Relaxed structures: Ca2Pd3Au

In Ca2Pd3Au, every Pd atom was replaced by Co, Ni, Ag or Pt. Each began in the structure of Ca2Pd3Au, and the atoms and the lattice relaxed within its symmetry.

Ca2Pd3Au (R-3m), relaxed in AM05 (VASP):
{"group": "R-3m", "cell": {"a": 5.448, "c": 13.25}, "sites": [["Au", "3a", 0, 0, 0], ["Ca", "6c", 0, 0, 0.3758], ["Pd", "9d", 0, 0.5, 0.5]]}

Ca2Pd3Au (R-3m), relaxed in r2SCAN+rVV10 (our DFT code):
{"group": "R-3m", "cell": {"a": 5.462, "c": 13.291}, "sites": [["Au", "3a", 0, 0, 0], ["Ca", "6c", 0, 0, 0.3757], ["Pd", "9d", 0, 0.5, 0.5]]}

Ca2Pd3Au (R-3m), relaxed in vdW-DF-C09 (SIESTA):
{"group": "R-3m", "cell": {"a": 5.429, "c": 13.277}, "sites": [["Au", "3a", 0, 0, 0], ["Ca", "6c", 0, 0, 0.3764], ["Pd", "9d", 0, 0.5, 0.5]]}

Ca2Co3Au (R-3m), spin-polarized, relaxed in PBEsol (our DFT code):
{"group": "R-3m", "cell": {"a": 5.008, "c": 13.4}, "sites": [["Au", "3a", 0, 0, 0], ["Ca", "6c", 0, 0, 0.3805], ["Co", "9d", 0, 0.5, 0.5]]}

Ca2Co3Au (R-3m), spin-polarized, relaxed in AM05 (VASP):
{"group": "R-3m", "cell": {"a": 5.017, "c": 13.365}, "sites": [["Au", "3a", 0, 0, 0], ["Ca", "6c", 0, 0, 0.3804], ["Co", "9d", 0, 0.5, 0.5]]}

Ca2Co3Au (R-3m), spin-polarized, relaxed in HSE06 (our DFT code):
{"group": "R-3m", "cell": {"a": 5.171, "c": 14.394}, "sites": [["Au", "3a", 0, 0, 0], ["Ca", "6c", 0, 0, 0.3791], ["Co", "9d", 0, 0.5, 0.5]]}

Ca2Co3Au (R-3m), spin-polarized, relaxed in vdW-DF-C09 (SIESTA):
{"group": "R-3m", "cell": {"a": 5.005, "c": 13.415}, "sites": [["Au", "3a", 0, 0, 0], ["Ca", "6c", 0, 0, 0.3807], ["Co", "9d", 0, 0.5, 0.5]]}

Ca2Ni3Au (R-3m), relaxed in PBEsol (our DFT code):
{"group": "R-3m", "cell": {"a": 5.101, "c": 12.883}, "sites": [["Au", "3a", 0, 0, 0], ["Ca", "6c", 0, 0, 0.3784], ["Ni", "9d", 0, 0.5, 0.5]]}

Ca2Ni3Au (R-3m), relaxed in AM05 (VASP):
{"group": "R-3m", "cell": {"a": 5.111, "c": 12.874}, "sites": [["Au", "3a", 0, 0, 0], ["Ca", "6c", 0, 0, 0.3783], ["Ni", "9d", 0, 0.5, 0.5]]}

Ca2Ni3Au (R-3m), relaxed in r2SCAN+rVV10 (our DFT code):
{"group": "R-3m", "cell": {"a": 5.108, "c": 12.949}, "sites": [["Au", "3a", 0, 0, 0], ["Ca", "6c", 0, 0, 0.3787], ["Ni", "9d", 0, 0.5, 0.5]]}

Ca2Ni3Au (R-3m), relaxed in HSE06 (our DFT code):
{"group": "R-3m", "cell": {"a": 5.175, "c": 13.004}, "sites": [["Au", "3a", 0, 0, 0], ["Ca", "6c", 0, 0, 0.3786], ["Ni", "9d", 0, 0.5, 0.5]]}

Ca2Ni3Au (R-3m), relaxed in vdW-DF-C09 (SIESTA):
{"group": "R-3m", "cell": {"a": 5.099, "c": 12.966}, "sites": [["Au", "3a", 0, 0, 0], ["Ca", "6c", 0, 0, 0.3789], ["Ni", "9d", 0, 0.5, 0.5]]}

Ca2Ag3Au (R-3m), relaxed in PBEsol (our DFT code):
{"group": "R-3m", "cell": {"a": 5.606, "c": 13.916}, "sites": [["Ag", "9d", 0, 0.5, 0.5], ["Au", "3a", 0, 0, 0], ["Ca", "6c", 0, 0, 0.3741]]}

Ca2Ag3Au (R-3m), relaxed in AM05 (VASP):
{"group": "R-3m", "cell": {"a": 5.618, "c": 13.943}, "sites": [["Ag", "9d", 0, 0.5, 0.5], ["Au", "3a", 0, 0, 0], ["Ca", "6c", 0, 0, 0.3741]]}

Ca2Ag3Au (R-3m), relaxed in r2SCAN+rVV10 (our DFT code):
{"group": "R-3m", "cell": {"a": 5.619, "c": 14.064}, "sites": [["Ag", "9d", 0, 0.5, 0.5], ["Au", "3a", 0, 0, 0], ["Ca", "6c", 0, 0, 0.3743]]}

Ca2Ag3Au (R-3m), relaxed in HSE06 (our DFT code):
{"group": "R-3m", "cell": {"a": 5.721, "c": 14.281}, "sites": [["Ag", "9d", 0, 0.5, 0.5], ["Au", "3a", 0, 0, 0], ["Ca", "6c", 0, 0, 0.3744]]}

Ca2Ag3Au (R-3m), relaxed in vdW-DF-C09 (SIESTA):
{"group": "R-3m", "cell": {"a": 5.603, "c": 14.038}, "sites": [["Ag", "9d", 0, 0.5, 0.5], ["Au", "3a", 0, 0, 0], ["Ca", "6c", 0, 0, 0.3747]]}

Ca2Pt3Au (R-3m), relaxed in PBEsol (our DFT code):
{"group": "R-3m", "cell": {"a": 5.428, "c": 13.281}, "sites": [["Au", "3a", 0, 0, 0], ["Ca", "6c", 0, 0, 0.3766], ["Pt", "9d", 0, 0.5, 0.5]]}

Ca2Pt3Au (R-3m), relaxed in AM05 (VASP):
{"group": "R-3m", "cell": {"a": 5.424, "c": 13.279}, "sites": [["Au", "3a", 0, 0, 0], ["Ca", "6c", 0, 0, 0.3766], ["Pt", "9d", 0, 0.5, 0.5]]}

Ca2Pt3Au (R-3m), relaxed in r2SCAN+rVV10 (our DFT code):
{"group": "R-3m", "cell": {"a": 5.442, "c": 13.31}, "sites": [["Au", "3a", 0, 0, 0], ["Ca", "6c", 0, 0, 0.3766], ["Pt", "9d", 0, 0.5, 0.5]]}

Ca2Pt3Au (R-3m), relaxed in HSE06 (our DFT code):
{"group": "R-3m", "cell": {"a": 5.471, "c": 13.428}, "sites": [["Au", "3a", 0, 0, 0], ["Ca", "6c", 0, 0, 0.3769], ["Pt", "9d", 0, 0.5, 0.5]]}

Ca2Pt3Au (R-3m), relaxed in vdW-DF-C09 (SIESTA):
{"group": "R-3m", "cell": {"a": 5.431, "c": 13.371}, "sites": [["Au", "3a", 0, 0, 0], ["Ca", "6c", 0, 0, 0.377], ["Pt", "9d", 0, 0.5, 0.5]]}

Ca2Ag3Au (R-3m), held on the lattice of Ca2Pd3Au, relaxed in r2SCAN (our DFT code):
{"group": "R-3m", "cell": {"a": 5.49, "c": 13.345}, "sites": [["Ag", "9d", 0, 0.5, 0.5], ["Au", "3a", 0, 0, 0], ["Ca", "6c", 0, 0, 0.3735]]}

Ca2Ag3Au (R-3m), held on the lattice of Ca2Pd3Au, relaxed in PBEsol (our DFT code):
{"group": "R-3m", "cell": {"a": 5.443, "c": 13.252}, "sites": [["Ag", "9d", 0, 0.5, 0.5], ["Au", "3a", 0, 0, 0], ["Ca", "6c", 0, 0, 0.3737]]}

Ca2Ag3Au (R-3m), held on the lattice of Ca2Pd3Au, relaxed in AM05 (VASP):
{"group": "R-3m", "cell": {"a": 5.448, "c": 13.25}, "sites": [["Ag", "9d", 0, 0.5, 0.5], ["Au", "3a", 0, 0, 0], ["Ca", "6c", 0, 0, 0.3737]]}

Ca2Ag3Au (R-3m), held on the lattice of Ca2Pd3Au, relaxed in r2SCAN+rVV10 (our DFT code):
{"group": "R-3m", "cell": {"a": 5.462, "c": 13.291}, "sites": [["Ag", "9d", 0, 0.5, 0.5], ["Au", "3a", 0, 0, 0], ["Ca", "6c", 0, 0, 0.3735]]}

Ca2Ag3Au (R-3m), held on the lattice of Ca2Pd3Au, relaxed in HSE06 (our DFT code):
{"group": "R-3m", "cell": {"a": 5.526, "c": 13.383}, "sites": [["Ag", "9d", 0, 0.5, 0.5], ["Au", "3a", 0, 0, 0], ["Ca", "6c", 0, 0, 0.3733]]}

Ca2Ag3Au (R-3m), held on the lattice of Ca2Pd3Au, relaxed in vdW-DF-C09 (SIESTA):
{"group": "R-3m", "cell": {"a": 5.429, "c": 13.277}, "sites": [["Ag", "9d", 0, 0.5, 0.5], ["Au", "3a", 0, 0, 0], ["Ca", "6c", 0, 0, 0.3739]]}
